Relaxed point defects in Ca2Nd2FeNb3O14 (P2/c)

Each is one defect in a periodic cell, named by the atoms that it adds and removes. Nearby atoms may have rearranged, and its site needn't be the most stable one. Unless it was free, the lattice is the bulk crystal's, which may come from another functional.

One interstitial Ag atom (AgCa8Fe4Nb12Nd8O56, net moment 1 μB), relaxed in r2SCAN+U with the lattice free:
89
Lattice="-7.4856 -0.0052 -0.0194 7.3523 0.0038 -10.4713 7.3421 -14.7068 -10.4732" pbc="T T T"
Nb 11.068 -14.575 -20.85
O 7.235 -12.92 -19.663
Nd 9.106 -12.969 -18.324
Ca 5.41 -12.892 -18.301
O 11.008 -12.904 -17.011
O 5.766 -10.653 -16.989
O 8.8 -10.673 -17.012
O 7.295 -12.904 -16.525
Nb 7.242 -14.657 -15.67
Fe 7.315 -11.026 -15.709
Nd 10.966 -11.036 -15.695
Ca 10.908 -7.383 -15.713
O 7.279 -9.174 -14.945
O 8.824 -11.47 -14.45
O 5.785 -14.305 -14.401
O 8.669 -14.314 -14.396
O 5.795 -11.39 -14.435
O 3.566 -9.163 -14.411
O 5.891 -6.923 -14.369
O 8.76 -6.922 -14.399
O 3.572 -5.501 -13.872
O 3.574 -12.806 -13.829
Nb 5.377 -5.472 -13.16
Nb 5.399 -12.696 -13.111
Ca 1.747 -9.089 -13.05
Nd 5.48 -9.105 -13.123
Nb 1.677 -12.747 -13.032
Nb 9.134 -5.437 -13.021
O 7.301 -12.887 -12.357
O 7.301 -5.462 -12.336
O 5.07 -14.25 -11.796
O 1.969 -11.342 -11.836
O 5.213 -11.326 -11.838
O 7.344 -9.131 -11.782
O 2.143 -6.917 -11.785
O 5.059 -6.917 -11.812
O 2.152 -4.121 -11.771
O 5.108 -4.056 -11.801
O 2.272 -14.151 -11.741
O 3.647 -9.126 -11.322
O 3.845 -1.807 -11.116
Ag 1.659 -1.77 -10.927
Ca 7.055 -14.58 -10.566
Nd -0.138 -11.01 -10.475
Fe 3.624 -10.988 -10.473
Ca -0.078 -7.393 -10.459
Nb 3.654 -7.404 -10.463
Nd 7.113 -3.789 -10.481
Fe 3.68 -3.747 -10.415
O 3.612 -5.568 -9.69
O 3.67 -12.87 -9.591
O 2.184 -7.797 -9.156
O 5.067 -7.813 -9.161
O -0.118 -5.581 -9.167
O 5.184 -0.4 -9.153
O 2.008 -10.743 -9.138
O 5.276 -10.67 -9.131
O 2.176 -3.34 -9.099
O 5.177 -3.305 -9.147
O 2.311 -0.416 -9.052
O -0.08 -9.177 -8.595
O -0.047 -1.927 -8.576
Nb 1.757 -9.34 -7.909
Nd 1.821 -5.564 -7.908
Nb -1.984 -9.34 -7.841
Ca -1.92 -5.715 -7.794
Nb -1.83 -1.935 -7.845
Nb 1.88 -1.948 -7.738
O 3.641 -9.262 -7.135
O 3.693 -1.895 -7.075
O 1.421 -7.776 -6.562
O 3.674 -5.592 -6.553
O -1.555 -0.432 -6.571
O 1.361 -0.449 -6.568
O -1.488 -7.809 -6.546
O 1.491 -3.366 -6.517
O -1.589 -3.327 -6.548
O -0.046 -5.56 -6.028
Nb -0.007 -7.389 -5.279
Nd -3.741 -3.738 -5.265
Ca -3.685 -0.016 -5.299
Fe -0.076 -3.743 -5.247
O -0.15 -1.834 -4.599
O -3.854 -1.824 -3.987
O 1.44 -4.074 -3.93
O -1.597 -4.024 -3.927
Ca 1.561 -1.85 -3.142
Nd -2.068 -1.791 -2.578
O -0.093 -1.816 -1.401
